Relaxed structures from a DFT study of interstitial Ru in In3AlAs4 (P-43m)

They can include metastable forms and reference structures, such as a clean host or a free molecule. Learned potentials proposed many of the starting structures, and made any amorphous part.

A periodic cell (Al12As48In36Ru, atomic moments summing to 1.8 μB), relaxed in r2SCAN+rVV10:
97
Lattice="5.9727 11.9455 5.9727 5.9727 5.9727 -11.9455 -5.9727 11.9455 -5.9727" pbc="T T T"
In 2.922 17.854 -14.878
As 1.397 16.438 -13.339
In 3.002 20.888 -11.969
Al 0.005 11.939 -11.944
Al 5.973 11.943 -11.943
In 3.003 14.908 -11.928
Al -0.004 17.914 -11.935
Al 5.969 23.894 -11.936
As 4.558 10.504 -10.525
As 1.425 13.368 -10.509
As -1.425 16.479 -10.52
As 4.553 16.488 -10.522
As 1.434 19.347 -10.528
As 4.545 22.452 -10.526
In 5.986 8.947 -8.964
In 3.01 11.946 -8.975
In 5.977 14.927 -8.964
In 2.995 17.923 -8.97
In 0.007 20.91 -8.972
In 5.978 20.902 -8.965
In 2.988 23.882 -8.967
In 5.957 26.854 -8.972
In -2.988 11.945 -8.947
In 0.002 14.932 -8.944
As 4.556 7.388 -7.406
As 1.479 10.466 -7.446
As 7.405 10.51 -7.404
As -1.407 13.351 -7.394
As 4.548 13.377 -7.402
As 1.441 16.497 -7.41
As 7.406 16.483 -7.408
As 4.552 19.345 -7.406
As 1.434 22.457 -7.405
As 7.404 22.457 -7.401
As 4.542 25.305 -7.401
Al 0.008 5.968 -5.977
In 3.009 8.938 -5.964
In -2.989 8.964 -5.974
Al 0.073 11.867 -6.035
Al 5.976 11.942 -5.98
In 2.98 14.934 -5.974
In 8.96 14.925 -5.977
In -3.023 14.983 -6.008
Al 0.019 17.929 -5.99
Al 5.982 17.912 -5.983
In 2.999 20.909 -5.978
In 8.965 20.899 -5.979
In 2.989 26.869 -5.976
As -1.411 10.505 -4.558
Ru -1.339 13.273 -4.602
As -4.546 13.354 -4.562
As 1.431 13.355 -4.561
As -1.409 16.516 -4.562
As 4.557 16.486 -4.555
As 7.41 19.335 -4.555
As 1.44 19.351 -4.552
As 1.427 7.399 -4.544
As 4.548 10.523 -4.548
As 7.404 13.368 -4.55
As 10.516 16.483 -4.549
As 4.546 22.466 -4.542
In 3.002 5.979 -3.001
In 0.003 8.962 -2.98
In 2.98 11.946 -2.984
In 5.977 14.928 -2.992
In -2.985 17.915 -2.988
In 3.011 17.93 -3.004
In 8.963 17.912 -2.988
In 0.002 20.896 -2.994
In 5.97 20.885 -3.006
In 0.053 15.004 -2.945
As 1.41 4.563 -1.462
As -1.423 7.391 -1.43
As 4.556 7.405 -1.44
As 1.438 10.508 -1.425
As -1.405 13.354 -1.448
As 4.555 13.366 -1.433
As 1.473 16.522 -1.4
As 7.405 16.484 -1.431
As -1.424 19.342 -1.431
As 4.55 19.347 -1.424
As 1.424 22.453 -1.434
In 2.998 8.951 -0.002
Al 0.012 11.936 -0.007
Al 5.98 11.938 -0.005
In 3.006 14.915 0.007
Al -0.002 23.877 -0.011
As 1.433 7.396 1.423
As 4.552 10.512 1.423
As 1.432 13.369 1.425
As 7.406 13.364 1.423
As 4.551 16.49 1.426
As 1.435 19.34 1.428
In 2.989 11.938 2.978
In 5.968 14.914 2.972
In 2.99 17.912 2.987
As 4.544 13.365 4.537

A periodic cell (Al12As48In36Ru, charge +1, atomic moments summing to 0.9 μB), relaxed in r2SCAN+rVV10:
97
Lattice="5.9727 11.9455 5.9727 5.9727 5.9727 -11.9455 -5.9727 11.9455 -5.9727" pbc="T T T"
As 1.296 19.327 -16.513
In 2.983 11.949 -14.925
In 2.807 17.881 -14.919
As 4.535 13.396 -13.38
As 1.374 16.433 -13.334
Al 5.964 11.966 -11.951
In 3.023 20.875 -12.04
In 2.98 14.914 -11.913
Al -0.01 17.909 -11.919
Al 5.98 23.91 -11.936
As 4.576 16.486 -10.551
As 1.479 19.335 -10.557
As 4.555 22.433 -10.561
As 4.533 10.53 -10.545
As 1.386 13.377 -10.492
As -1.434 16.469 -10.497
In 0.01 8.96 -8.969
In 3.002 11.97 -8.979
In 6.01 14.917 -8.99
In 3.034 17.924 -8.985
In 0.047 20.878 -8.973
In 5.978 20.902 -8.972
In 2.992 23.857 -8.99
In 5.943 26.848 -8.976
In 5.908 8.971 -8.946
In -2.992 11.932 -8.896
In -0.003 14.944 -8.894
As 4.534 7.37 -7.391
As 1.495 10.485 -7.435
As 7.394 10.495 -7.421
As 4.577 13.37 -7.421
As 1.491 16.487 -7.417
As 7.41 16.48 -7.42
As 4.562 19.349 -7.399
As 10.477 19.342 -7.437
As 1.449 22.444 -7.406
As 7.387 22.469 -7.405
As 4.528 25.294 -7.414
As -1.412 13.356 -7.29
Al -0.001 5.977 -5.965
In 3.002 8.935 -5.953
In -2.994 9.021 -5.978
Al 0.143 11.906 -6
Al 5.984 11.931 -5.979
In -3.154 14.945 -6.006
In 3.049 14.946 -5.986
In 8.948 14.89 -6.008
Al 0.026 17.849 -5.995
Al 5.998 17.915 -5.985
Al 11.859 17.882 -6.009
In 2.992 20.893 -5.964
In 8.948 20.907 -5.99
Al 5.956 23.885 -5.967
In 2.99 26.867 -5.979
As -1.412 10.619 -4.552
Ru -1.326 13.349 -4.555
As 7.401 13.357 -4.551
As -1.389 16.347 -4.581
As 10.48 16.452 -4.557
As 1.422 19.312 -4.559
As 1.396 7.427 -4.53
As 4.576 10.491 -4.547
As 1.512 13.371 -4.545
As 4.583 16.503 -4.538
As 7.41 19.346 -4.55
As 4.533 22.471 -4.519
In 2.99 5.995 -3.006
In -0.004 9.015 -2.966
In 3.048 11.927 -2.972
In 5.995 14.928 -2.984
In -2.96 17.83 -3.019
In 8.948 17.903 -2.992
In 3.043 17.966 -3.001
In -0.008 20.873 -3.011
In 0.201 15.022 -2.912
As -1.386 13.339 -1.591
As 1.383 4.581 -1.48
As -1.429 19.303 -1.464
As 4.585 7.364 -1.44
As 1.488 10.499 -1.43
As 4.59 13.364 -1.414
As 7.4 16.492 -1.414
As 1.537 16.562 -1.364
As 4.559 19.391 -1.4
As 1.378 22.45 -1.434
Al 0.016 11.922 -0.074
In 3.033 8.923 -0.01
Al 6.011 11.926 0.008
In 3.031 14.899 0.025
As 1.473 7.365 1.413
As 4.558 10.508 1.415
As 1.401 13.365 1.388
As 7.432 13.361 1.447
As 4.548 16.497 1.438
As 1.451 19.367 1.426
In 2.964 11.933 2.942
In 5.959 14.907 2.964

A periodic cell (Al12As48In36Ru, atomic moments summing to 1.8 μB), relaxed in r2SCAN+rVV10:
97
Lattice="5.9727 11.9455 5.9727 5.9727 5.9727 -11.9455 -5.9727 11.9455 -5.9727" pbc="T T T"
As 1.421 19.346 -16.49
In 2.952 17.923 -14.897
As 1.408 16.478 -13.354
As 4.544 19.337 -13.363
As 4.54 25.312 -13.359
As 4.534 13.352 -13.346
Al 5.973 11.93 -11.934
In 2.973 14.917 -11.927
Al -0.011 17.91 -11.932
Al 5.957 17.898 -11.932
In 2.978 20.889 -11.941
Al 5.952 23.868 -11.932
Al 5.965 29.848 -11.928
As 4.556 10.477 -10.526
As 1.401 13.359 -10.515
As 7.388 13.372 -10.51
As -1.483 16.51 -10.523
As 4.523 16.48 -10.5
As 1.412 19.344 -10.51
As 7.384 19.338 -10.516
As 4.52 22.45 -10.503
As 7.372 25.3 -10.508
In 2.978 5.974 -8.95
In -0.011 8.964 -8.955
In -2.98 11.945 -8.954
In 3.025 11.904 -9
In -0.042 14.986 -8.993
In 2.975 17.919 -8.95
In 8.948 17.916 -8.952
In 5.963 20.894 -8.952
In 5.976 8.94 -8.937
In 8.945 11.947 -8.944
In 5.954 14.918 -8.945
In 2.973 23.888 -8.95
In 8.948 23.887 -8.949
In 5.958 26.867 -8.947
As 4.54 7.391 -7.386
As 1.399 10.511 -7.373
As 7.396 10.512 -7.39
As -1.425 13.344 -7.367
As 4.542 13.357 -7.375
As 1.409 16.51 -7.383
As 7.394 16.482 -7.399
As 4.539 19.339 -7.39
As 10.515 19.333 -7.39
As 1.419 22.458 -7.396
As 7.39 22.456 -7.398
As 4.537 25.306 -7.389
Ru 1.308 13.262 -7.289
In 2.987 8.964 -5.965
Al 5.962 11.922 -5.953
In -2.974 14.925 -5.965
In 8.949 14.921 -5.965
Al 5.973 17.912 -5.969
In 2.971 20.892 -5.969
In 8.943 20.885 -5.977
Al 5.956 23.869 -5.962
Al -0.094 11.847 -5.877
In 3.022 14.982 -5.932
Al -0.021 17.916 -5.948
As 1.415 7.404 -4.544
As -1.502 10.455 -4.472
As 4.54 10.505 -4.521
As 1.394 13.355 -4.545
As 7.387 13.366 -4.542
As -1.449 16.497 -4.525
As 4.555 16.512 -4.502
As 10.5 16.482 -4.531
As 1.409 19.349 -4.533
As 7.388 19.343 -4.539
As 4.522 22.448 -4.544
In 2.96 5.985 -2.961
In -0.006 8.93 -2.95
In 5.963 8.947 -2.967
In 2.978 11.948 -2.991
In -0.013 14.927 -2.99
In 5.97 14.911 -2.965
In 2.963 17.928 -2.962
In -0.01 20.905 -2.968
As 1.422 4.532 -1.417
As 4.532 7.398 -1.407
As 1.419 10.521 -1.428
As 4.536 13.361 -1.413
As 1.413 16.482 -1.42
As 7.393 16.489 -1.421
As 4.543 19.345 -1.413
As 1.426 22.468 -1.421
In 2.97 8.959 0.008
Al 5.963 11.931 0.012
In 2.975 14.922 0.006
In 8.937 14.909 0.002
Al 5.961 17.906 0.016
In 2.952 20.875 0.005
As 4.529 10.511 1.44
As 7.385 13.364 1.438
As 4.528 16.482 1.441
In 5.964 14.923 2.996

A periodic cell (Al6As24In18Ru, atomic moments summing to 1.7 μB), relaxed in r2SCAN+rVV10:
49
Lattice="-5.9727 -5.9727 5.9727 -5.9727 5.9727 5.9727 -5.9727 0 -11.9455" pbc="T T T"
As -10.462 -1.403 -7.43
As -7.369 1.411 -7.435
In -9.001 -3.044 -5.993
Al -5.975 -0.023 -5.989
In -8.961 2.854 -5.948
As -10.568 -4.612 -4.604
As -7.439 -1.448 -4.592
As -10.567 1.383 -4.523
As -4.563 1.384 -4.52
In -11.922 -3.015 -3.03
In -6.011 -2.957 -3.012
In -14.777 -0.006 -3.029
In -8.959 -0.027 -2.996
In -11.926 3.04 -3.001
In -3.045 -0.056 -2.922
As -7.424 1.443 -1.466
As -10.521 -1.456 -1.449
As -4.596 -1.46 -1.386
As -16.294 -1.404 -1.433
As -13.323 1.471 -1.446
As -10.486 4.559 -1.445
In -9.005 -3.045 -0.01
Al -11.957 -0.025 -0.032
Al -6.027 0.016 -0.019
In -9.038 2.911 -0.009
As -7.426 4.533 1.29
As -13.4 -1.456 1.377
As -7.455 -1.429 1.366
As -10.566 1.394 1.453
As -4.632 1.409 1.483
In -11.966 -2.979 2.947
In -14.931 -0.002 2.928
In -2.95 0.009 2.941
In -5.982 -2.869 2.961
In -8.962 -0.025 2.969
In -6.033 2.959 3.096
As -7.412 -4.378 4.548
As -10.544 -1.42 4.504
As -13.4 1.447 4.492
As -7.453 1.378 4.584
Al -6.038 5.896 5.849
Al -11.982 0.011 5.908
Al -5.969 -0.046 5.942
In -9.114 -2.999 6.015
In -9.028 2.923 6.016
As -7.386 -1.499 7.329
As -7.42 4.515 7.355
As -10.589 1.35 7.479
Ru -12.289 -0.327 9.259

A periodic cell (Al6As24In18Ru, charge +2), relaxed in HSE06:
49
Lattice="-5.9727 -5.9727 5.9727 -5.9727 5.9727 5.9727 -5.9727 0 -11.9455" pbc="T T T"
In -8.942 0.04 -8.974
As -7.395 1.44 -7.376
In -9.12 -2.861 -6.098
In -8.982 3.026 -5.989
Al -11.908 5.946 -5.972
Al -5.992 -0.004 -5.941
As -10.41 -4.568 -4.553
As -7.386 -1.564 -4.563
As -13.353 -1.419 -4.516
As -10.504 1.434 -4.534
As -4.547 1.438 -4.549
As -13.34 4.547 -4.502
In -11.92 -3.014 -2.995
In -8.937 -0.039 -3.027
In -2.947 0.048 -2.994
In -5.822 -2.844 -2.852
In -11.958 2.945 -2.948
As -10.465 -1.473 -1.483
As -7.417 1.436 -1.47
As -10.587 4.486 -1.352
As -4.448 -1.328 -1.339
As -13.418 1.413 -1.327
In -8.939 -3.033 -0.055
Al -11.869 -0.076 -0.093
Al -5.997 0.042 0.011
In -8.972 2.958 0.003
As -7.439 -1.426 1.388
As -13.363 -1.33 1.417
Ru -13.343 1.421 1.407
As -10.62 1.419 1.434
As -4.548 1.451 1.432
As -7.423 4.553 1.404
In -6.011 -2.986 2.947
In -11.921 -2.944 2.995
In -9.013 -0.049 2.991
In -6.007 2.98 2.964
In -15.039 -0.123 3.105
As -13.317 1.408 4.419
As -4.637 -1.333 4.457
As -7.451 1.433 4.511
As -4.583 4.514 4.527
As -7.36 -4.533 4.571
As -10.493 -1.464 4.577
Al -11.916 -0.023 5.948
In -8.926 -2.996 5.999
Al -6.011 0.047 5.981
In -8.921 2.984 6.01
As -10.515 1.435 7.401
In -9.003 -0.043 8.981

A periodic cell (Al6As24In18Ru, charge +1, net moment 1 μB), relaxed in HSE06:
49
Lattice="-5.9727 -5.9727 5.9727 -5.9727 5.9727 5.9727 -5.9727 0 -11.9455" pbc="T T T"
As -7.421 -1.462 -10.45
In -8.97 0.018 -8.938
As -7.449 1.441 -7.34
In -9.158 -2.966 -5.989
Al -5.996 -0.024 -5.96
Al -11.974 0.034 -5.932
In -9.004 3.04 -5.936
As -7.382 -1.572 -4.568
As -4.541 1.445 -4.591
As -10.652 -4.549 -4.524
As -10.516 1.438 -4.492
In -8.917 -0.052 -3.03
In -2.959 0.045 -3.043
In -12.031 -2.969 -2.941
In -14.989 -0.003 -2.925
In -11.968 2.956 -2.905
As -10.471 -1.467 -1.48
As -7.367 1.427 -1.503
As -4.427 -1.353 -1.372
As -10.533 4.501 -1.372
As -13.413 1.415 -1.307
In -8.911 -3.046 -0.102
Al -11.818 -0.034 -0.042
Al -5.97 0.025 -0.009
Al -0.083 -0.031 0.005
In -8.886 2.97 -0.028
As -7.403 -1.458 1.366
As -13.36 -1.327 1.419
Ru -13.272 1.405 1.42
As -10.447 1.434 1.416
As -4.548 1.439 1.443
As -7.378 4.567 1.392
In -5.996 -2.985 2.962
In -11.907 -2.933 2.957
In -15.1 -0.036 2.998
In -8.92 -0.032 2.966
In -5.989 2.996 2.976
In -11.741 3.089 3.055
As -13.309 1.402 4.368
As -7.417 -4.526 4.537
As -10.466 -1.438 4.528
As -4.619 -1.379 4.52
As -7.405 1.433 4.533
As -4.601 4.542 4.567
Al -11.915 -0.01 5.905
In -8.954 -2.988 5.995
In -8.936 2.952 6.011
As -7.444 -1.396 7.443
As -10.531 1.423 7.403

A periodic cell (Al6As24In18Ru, net moment 2 μB), relaxed in HSE06:
49
Lattice="-5.9727 -5.9727 5.9727 -5.9727 5.9727 5.9727 -5.9727 0 -11.9455" pbc="T T T"
As -7.411 1.453 -7.414
In -9.002 -2.926 -5.999
Al -5.979 0.046 -5.969
In -8.974 2.993 -5.968
As -10.513 -4.561 -4.556
As -7.396 -1.39 -4.552
As -10.532 1.444 -4.533
As -4.531 1.454 -4.541
In -11.946 -2.995 -3.015
In -14.947 -0.003 -2.967
In -8.957 0.025 -2.992
In -2.977 0.016 -3.002
In -11.974 2.984 -2.974
In -5.928 -2.902 -2.948
As -10.474 -1.472 -1.474
As -4.507 -1.393 -1.398
As -13.376 1.413 -1.418
As -7.408 1.441 -1.42
As -10.557 4.518 -1.386
Al -11.884 -0.07 -0.059
In -8.925 -3.007 -0.02
Al -5.985 0.014 0.016
In -8.964 2.983 0.024
As -13.367 -1.443 1.423
As -7.409 -1.43 1.432
As -1.437 -1.427 1.431
Ru -13.29 1.326 1.377
As -10.521 1.414 1.425
As -4.543 1.437 1.437
As -7.399 4.549 1.429
In -11.948 -2.979 2.997
In -5.98 -2.989 2.976
In -15.001 -0.069 3.04
In -8.98 -0.007 2.991
In -2.982 0.01 2.983
In -5.984 2.984 2.984
As -7.403 -4.537 4.538
As -4.572 -1.4 4.522
As -13.354 1.412 4.509
As -7.414 1.428 4.536
As -4.558 4.533 4.539
As -10.509 -1.442 4.553
In -8.954 -2.992 5.978
Al -11.937 -0.003 5.963
Al -5.993 0.015 5.986
In -8.952 2.972 5.985
Al -5.977 5.967 5.963
As -7.416 -1.424 7.41
As -10.515 1.428 7.407

A periodic cell (Al6As24In18Ru, charge +4), relaxed in HSE06:
49
Lattice="-5.9727 -5.9727 5.9727 -5.9727 5.9727 5.9727 -5.9727 0 -11.9455" pbc="T T T"
As -7.353 1.371 -7.484
In -8.922 -2.787 -5.971
Al -11.93 -0.006 -5.974
In -8.972 2.772 -6.007
Al -5.99 0.037 -5.944
As -10.56 -4.622 -4.623
As -4.562 1.487 -4.569
As -7.354 -1.397 -4.487
As -10.548 1.372 -4.476
In -11.822 3.147 -3.084
In -5.937 -2.969 -2.958
In -8.917 0.023 -2.958
In -3.058 0.017 -3.004
In -11.94 -2.862 -2.857
In -5.836 2.933 -2.83
As -13.43 1.34 -1.491
As -10.437 -1.388 -1.372
As -4.548 -1.404 -1.426
As -7.407 1.452 -1.4
As -10.52 4.541 -1.343
As -16.106 -1.073 -1.071
Al -5.973 0.003 0.009
Al -0.187 -0.005 -0.023
In -8.925 2.979 0.044
In -8.912 -2.963 0.056
Al -11.825 0.052 0.051
Ru -14.613 0.335 0.336
As -13.431 -1.483 1.353
As -1.509 -1.469 1.422
As -4.494 1.434 1.406
As -7.359 -1.422 1.458
As -10.47 1.465 1.493
As -7.408 4.609 1.453
In -6.138 2.829 2.809
In -5.966 -3.001 2.997
In -8.89 0.012 2.984
In -3.004 -0.013 2.963
In -14.904 0.013 3.183
As -7.448 -4.542 4.473
As -4.56 -1.411 4.518
As -10.469 -1.356 4.559
As -13.331 1.48 4.583
As -7.382 1.464 4.602
In -8.959 -3.008 5.915
In -9.021 2.977 5.945
Al -11.943 0.005 5.975
As -7.333 -1.524 7.324
As -10.547 1.442 7.38
In -8.948 -0.062 8.729

A periodic cell (Al6As24In18Ru, charge -2), relaxed in HSE06:
49
Lattice="-5.9727 -5.9727 5.9727 -5.9727 5.9727 5.9727 -5.9727 0 -11.9455" pbc="T T T"
Al -5.975 0.009 -11.922
In -8.933 0.05 -8.969
As -7.361 1.482 -7.443
In -9.006 -2.782 -6.054
Al -5.935 0.105 -5.955
In -8.96 2.929 -5.957
Al -11.963 0.054 -5.921
As -13.363 -1.447 -4.551
As -7.428 -1.229 -4.571
As -10.539 -4.65 -4.473
As -10.548 1.473 -4.476
As -4.485 1.479 -4.5
In -11.849 -2.957 -3.025
In -11.976 3.13 -2.981
In -3.108 -0.083 -2.875
In -14.857 0.014 -2.949
In -8.962 0.069 -2.912
As -4.799 -1.604 -1.608
As -13.137 1.335 -1.535
As -10.457 -1.466 -1.402
As -16.448 -1.414 -1.401
As -7.352 1.448 -1.37
As -10.501 4.549 -1.354
In -8.882 -2.991 0.019
Al -5.876 -0.051 -0.034
Al -11.861 -0.037 0.07
In -8.905 2.999 0.05
Ru -14.193 0.87 0.611
As -13.362 -1.52 1.431
As -1.498 -1.414 1.377
As -10.349 1.357 1.445
As -4.542 1.455 1.437
As -7.356 -1.407 1.453
As -7.41 4.585 1.504
In -12.648 2.35 2.206
In -11.913 -2.965 3.039
In -5.981 -3.016 2.978
In -5.959 3.013 3.014
In -14.848 -0.037 3.133
In -8.859 0.006 3.074
As -7.409 -4.579 4.52
As -4.62 -1.334 4.484
As -10.472 -1.411 4.59
As -13.262 1.437 4.631
As -7.401 1.513 4.626
In -9.109 3.089 5.9
In -8.925 -3.014 5.97
Al -11.898 0 6.058
As -10.453 1.43 7.446

A periodic cell (Al6As24In18Ru, charge -4), relaxed in HSE06:
49
Lattice="-5.9727 -5.9727 5.9727 -5.9727 5.9727 5.9727 -5.9727 0 -11.9455" pbc="T T T"
In -8.837 -0.007 -8.921
As -7.237 1.525 -7.507
As -10.485 -1.418 -7.389
Al -11.942 0.004 -5.971
Al -6.01 0.005 -5.997
In -8.868 2.914 -5.967
In -9.181 -2.994 -5.654
As -10.92 -4.824 -4.885
As -13.182 -1.535 -4.474
As -7.214 -1.469 -4.533
As -10.444 1.351 -4.513
In -3.034 0.039 -3.209
Ru -8.516 -3.021 -2.975
In -14.776 -0.069 -2.964
In -6.022 2.976 -3.021
In -11.26 -2.945 -2.923
In -9.047 -0.334 -2.913
In -11.908 2.908 -2.944
As -7.441 1.367 -1.489
As -10.518 4.595 -1.477
As -4.426 -1.337 -1.417
As -13.561 1.605 -1.336
As -10.895 -0.968 -1.114
In -9.129 -2.776 -0.341
In -8.973 2.981 -0.085
Al -5.954 0.022 -0.028
Al -12.233 0.329 0.321
As -10.537 -4.433 1.282
As -7.378 -1.493 1.325
As -7.361 4.511 1.344
As -4.437 1.363 1.385
As -13.548 -1.361 1.578
As -10.471 1.547 1.563
In -5.917 -2.988 2.944
In -8.915 -0.075 2.908
In -15.176 0.293 2.886
In -5.958 2.885 2.857
In -11.854 2.961 3.226
As -7.425 -4.622 4.368
As -4.472 4.349 4.392
As -10.409 -1.542 4.508
As -7.406 1.403 4.489
As -13.405 1.287 4.693
Al -6.113 5.659 5.657
Al -11.814 -0.028 5.899
In -8.792 -3.031 5.979
In -8.975 2.925 5.956
As -10.437 1.343 7.441
As -7.414 4.412 7.384

A periodic cell (Al6As24In18Ru, charge -3, net moment 1 μB), relaxed in HSE06:
49
Lattice="-5.9727 -5.9727 5.9727 -5.9727 5.9727 5.9727 -5.9727 0 -11.9455" pbc="T T T"
As -7.361 1.486 -7.488
In -8.969 -2.779 -6.047
Al -5.944 0.149 -5.966
Al -11.985 0.04 -5.923
In -8.961 2.862 -5.947
As -7.421 -1.17 -4.571
As -10.549 -4.677 -4.5
As -10.597 1.47 -4.467
In -11.818 -2.962 -3.043
In -11.999 3.142 -2.96
In -3.11 -0.093 -2.891
In -14.844 0.006 -2.94
In -8.975 0.101 -2.917
As -4.806 -1.605 -1.613
As -13.123 1.31 -1.546
As -16.426 -1.427 -1.384
As -10.46 -1.448 -1.389
As -7.349 1.457 -1.375
As -10.497 4.578 -1.358
In -8.879 -2.995 0.015
Al -5.878 -0.052 -0.036
Al -0.011 -0.003 0.011
In -8.916 2.994 0.042
Al -11.863 -0.011 0.117
Ru -14.176 0.881 0.621
As -13.4 -1.539 1.407
As -1.511 -1.428 1.361
As -4.551 1.459 1.429
As -10.457 -4.481 1.472
As -7.343 -1.415 1.451
As -10.331 1.379 1.485
As -7.409 4.564 1.507
In -12.672 2.365 2.209
In -5.966 -3.011 2.984
In -11.933 -2.949 3.02
In -2.97 0.039 2.958
In -5.946 3.022 3.033
In -14.818 -0.005 3.13
In -8.843 -0.007 3.075
As -7.411 -4.59 4.502
As -4.613 -1.335 4.499
As -10.479 -1.41 4.591
As -7.401 1.507 4.623
As -13.233 1.436 4.673
In -9.122 3.076 5.896
In -8.923 -3.022 5.953
Al -11.896 -0.013 6.09
As -7.396 -1.465 7.388
As -10.447 1.42 7.46

A periodic cell (Al6As24In18Ru, charge -1, net moment 1 μB), relaxed in HSE06:
49
Lattice="-5.9727 -5.9727 5.9727 -5.9727 5.9727 5.9727 -5.9727 0 -11.9455" pbc="T T T"
As -7.371 1.467 -7.435
In -8.986 -2.745 -6.029
Al -5.926 0.105 -5.958
In -8.948 2.956 -5.964
Al -11.956 0.061 -5.937
As -7.391 -1.249 -4.555
As -10.52 1.465 -4.492
As -4.477 1.481 -4.509
As -10.554 -4.668 -4.431
In -11.892 -2.947 -3.004
In -14.877 -0.008 -2.964
In -11.965 3.088 -3.002
In -3.107 -0.083 -2.873
In -8.944 0.067 -2.92
As -4.8 -1.609 -1.616
As -13.185 1.332 -1.511
As -10.429 -1.485 -1.425
As -16.457 -1.428 -1.414
As -7.35 1.469 -1.394
As -10.535 4.503 -1.333
Al -5.869 -0.041 -0.055
In -8.865 -2.975 0.039
Al -11.799 -0.011 0.001
Al -0.008 -0.006 0.006
In -8.891 3.001 0.058
Ru -14.287 0.855 0.661
As -13.378 -1.443 1.429
As -1.488 -1.422 1.389
As -10.361 1.363 1.435
As -4.539 1.455 1.427
As -7.345 -1.385 1.451
As -7.407 4.594 1.502
In -12.645 2.335 2.245
In -5.984 -3.021 2.967
In -11.899 -2.948 3.011
In -2.97 0.044 2.969
In -5.967 3.002 2.997
In -8.87 -0.001 3.074
In -14.885 -0.038 3.232
As -7.407 -4.577 4.519
As -4.619 -1.346 4.481
As -10.47 -1.416 4.587
As -7.406 1.511 4.614
As -13.262 1.438 4.65
In -9.099 3.096 5.89
In -8.921 -3.015 5.968
Al -11.881 -0.006 6.062
As -7.383 -1.438 7.384
As -10.443 1.44 7.438

A periodic cell (Al6As24In18Ru, charge +3, net moment 1 μB), relaxed in HSE06:
49
Lattice="-5.9727 -5.9727 5.9727 -5.9727 5.9727 5.9727 -5.9727 0 -11.9455" pbc="T T T"
As -7.365 1.376 -7.465
In -8.933 -2.81 -6.021
Al -11.935 -0.009 -5.964
In -8.953 2.806 -5.995
Al -5.994 0.025 -5.945
As -10.592 -4.567 -4.605
As -13.311 -1.504 -4.58
As -4.562 1.474 -4.565
As -7.369 -1.417 -4.506
As -10.519 1.373 -4.504
In -8.915 0.009 -2.967
In -3.055 0.017 -3
In -11.821 3.068 -3.042
In -11.914 -2.922 -2.88
In -5.852 2.95 -2.851
As -13.399 1.413 -1.507
As -10.459 -1.387 -1.395
As -4.556 -1.409 -1.431
As -7.407 1.454 -1.406
As -10.516 4.552 -1.364
As -16.113 -1.053 -1.05
In -8.938 -2.959 0.035
Al -11.87 0.023 0.04
Al -5.978 0.005 0.005
Al -0.177 0.013 0.004
In -8.939 2.984 0.037
Ru -14.62 0.373 0.367
As -13.371 -1.509 1.365
As -7.373 -1.426 1.45
As -4.484 1.43 1.401
As -10.489 1.453 1.47
As -7.402 4.603 1.454
In -6.125 2.825 2.816
In -5.976 -3.004 2.991
In -8.902 0.021 2.977
In -2.99 -0.021 2.966
In -11.922 2.992 3.005
In -14.849 -0.058 3.141
As -7.455 -4.539 4.488
As -4.577 -1.402 4.506
As -10.472 -1.357 4.56
As -13.35 1.471 4.576
As -7.388 1.465 4.605
In -8.947 -2.979 5.932
Al -11.942 0.018 5.972
In -9.012 2.998 5.961
As -10.539 1.444 7.384
As -7.448 4.489 7.42
In -8.937 -0.024 8.781

A periodic cell (Al6As24In18Ru, charge +1, net moment 3 μB), relaxed in HSE06:
49
Lattice="-5.9727 -5.9727 5.9727 -5.9727 5.9727 5.9727 -5.9727 0 -11.9455" pbc="T T T"
As -7.417 1.401 -7.397
Al -11.927 -5.956 -5.984
In -8.967 -2.851 -5.976
Al -5.946 0.022 -5.957
In -8.99 2.91 -5.976
As -13.33 -1.448 -4.58
As -4.513 1.453 -4.55
As -10.55 -4.394 -4.549
As -7.358 -1.404 -4.534
As -10.55 1.424 -4.505
As -13.345 4.538 -4.55
In -8.935 0.004 -3.007
In -2.97 0.003 -3.007
In -12.004 -2.929 -2.876
In -5.939 2.909 -2.911
In -12.006 2.951 -2.942
As -4.538 -1.418 -1.468
As -10.462 -1.411 -1.434
As -7.426 1.413 -1.404
As -10.547 4.519 -1.42
As -13.489 1.34 -1.34
In -8.927 -2.97 0.003
Al -11.855 0.017 0.012
Al -5.954 -0.011 -0.013
In -8.93 3.026 0.004
Ru -15.195 -0.307 0.303
As -13.23 -1.44 1.435
As -7.375 -1.428 1.429
As -4.507 1.438 1.377
As -10.469 1.47 1.429
As -7.366 4.564 1.423
In -2.972 0.01 2.928
In -6.033 2.879 2.917
In -5.968 -2.996 2.984
In -8.948 -0.008 2.959
In -11.935 2.973 2.98
In -14.951 -0.001 3.054
As -7.395 -4.547 4.526
As -10.502 -1.417 4.524
As -4.54 -1.386 4.481
As -13.369 1.436 4.538
As -7.426 1.418 4.55
In -8.935 -2.971 5.931
Al -5.952 0.008 5.947
In -8.949 3.035 5.938
Al -11.918 0.015 5.956
As -10.506 1.481 7.358
In -8.957 -0.004 8.826
As -10.556 -1.426 10.377
